Relaxed point defects in ZrTiN4Li4 (P-3m1)

Each is one defect in a periodic cell, named by the atoms that it adds and removes. Nearby atoms may have rearranged, and its site needn't be the most stable one. Unless it was free, the lattice is the bulk crystal's, which may come from another functional.

One N vacancy (Li48N47Ti12Zr12, net moment 1 μB), relaxed in r2SCAN:
119
Lattice="0 0 10.7757 9.5405 5.5082 0 -9.5405 5.5082 0" pbc="T T T"
Zr -4.772 2.758 0.021
Zr 4.772 2.758 0.021
Zr -3.185 5.507 0.021
Zr 3.185 5.507 0.021
Zr -1.587 8.259 0.021
Zr 1.587 8.259 0.021
N -1.579 0.925 1.207
N 1.579 0.925 1.207
N -3.179 3.671 1.241
N 0 3.659 1.207
N 3.179 3.671 1.241
N 0 9.182 1.241
N -6.37 3.677 1.251
N 6.37 3.677 1.251
N -4.779 6.432 1.251
N -1.591 6.415 1.251
N 1.591 6.415 1.251
N 4.779 6.432 1.251
Li 0 1.836 1.931
Li -3.138 1.842 2.099
Li 3.138 1.842 2.099
Li -7.977 4.624 2.099
Li -4.794 4.604 2.129
Li -1.574 4.55 2.099
Li 1.574 4.55 2.099
Li 4.794 4.604 2.129
Li 7.977 4.624 2.099
Li -3.18 7.344 2.122
Li 0 7.317 2.129
Li 3.18 7.344 2.122
Li -1.508 0.965 3.381
Li 1.508 0.965 3.381
Li 0 3.577 3.381
Li -3.202 3.685 3.435
Li 3.202 3.685 3.435
Li -1.617 6.365 3.432
Li 1.617 6.365 3.432
Li -4.81 6.481 3.432
Li 4.81 6.481 3.432
Li -3.113 9.188 3.432
Li 0 9.155 3.435
Li 3.113 9.188 3.432
N -3.083 1.822 4.249
N 3.083 1.822 4.249
N -1.529 4.513 4.249
N 1.529 4.513 4.249
N -7.987 4.681 4.249
N 7.987 4.681 4.249
N -4.82 4.619 4.269
N 4.82 4.619 4.269
N -3.18 7.344 4.287
N 0 7.286 4.269
N 3.18 7.344 4.287
Ti 0 5.308 5.258
Ti -6.534 5.608 5.258
Ti 6.534 5.608 5.258
Ti -4.945 2.886 5.45
Ti 4.945 2.886 5.45
Ti -3.381 5.594 5.45
Ti 3.381 5.594 5.45
Ti -1.563 8.045 5.45
Ti 1.563 8.045 5.45
Ti -1.785 2.867 5.452
Ti 1.785 2.867 5.452
Ti 0 10.792 5.452
N -1.588 0.919 6.462
N 1.588 0.919 6.462
N -3.211 3.69 6.514
N 0 3.67 6.462
N 3.211 3.69 6.514
N -4.719 6.44 6.544
N 4.719 6.44 6.544
N -1.628 6.464 6.544
N 1.628 6.464 6.544
N -3.194 9.129 6.544
N 0 9.145 6.514
N 3.194 9.129 6.544
Li 0 1.836 7.22
Li -4.838 4.629 7.38
Li 4.838 4.629 7.38
Li -1.601 4.657 7.35
Li 1.601 4.657 7.35
Li -6.297 7.321 7.35
Li -3.18 7.344 7.425
Li 0 7.267 7.38
Li 3.18 7.344 7.425
Li 6.297 7.321 7.35
Li -1.642 10.055 7.35
Li 1.642 10.055 7.35
Li -1.581 0.924 8.623
Li 1.581 0.924 8.623
Li 0 3.661 8.623
Li -3.199 3.683 8.657
Li 3.199 3.683 8.657
Li -4.754 6.43 8.699
Li -1.602 6.439 8.699
Li 1.602 6.439 8.699
Li 4.754 6.43 8.699
Li -3.185 9.164 8.699
Li 0 9.158 8.657
Li 3.185 9.164 8.699
N 0 1.836 9.497
N -4.774 4.592 9.543
N -1.596 4.598 9.519
N 1.596 4.598 9.519
N 4.774 4.592 9.543
N -6.351 7.346 9.519
N 0 7.34 9.543
N 6.351 7.346 9.519
N -1.594 10.09 9.519
N 1.594 10.09 9.519
N -3.18 7.344 9.558
N 3.18 7.344 9.558
Zr -1.595 2.757 10.725
Zr 1.595 2.757 10.725
Zr 0 11.011 10.725
Zr -6.366 5.512 10.771
Zr 0 5.502 10.771
Zr 6.366 5.512 10.771
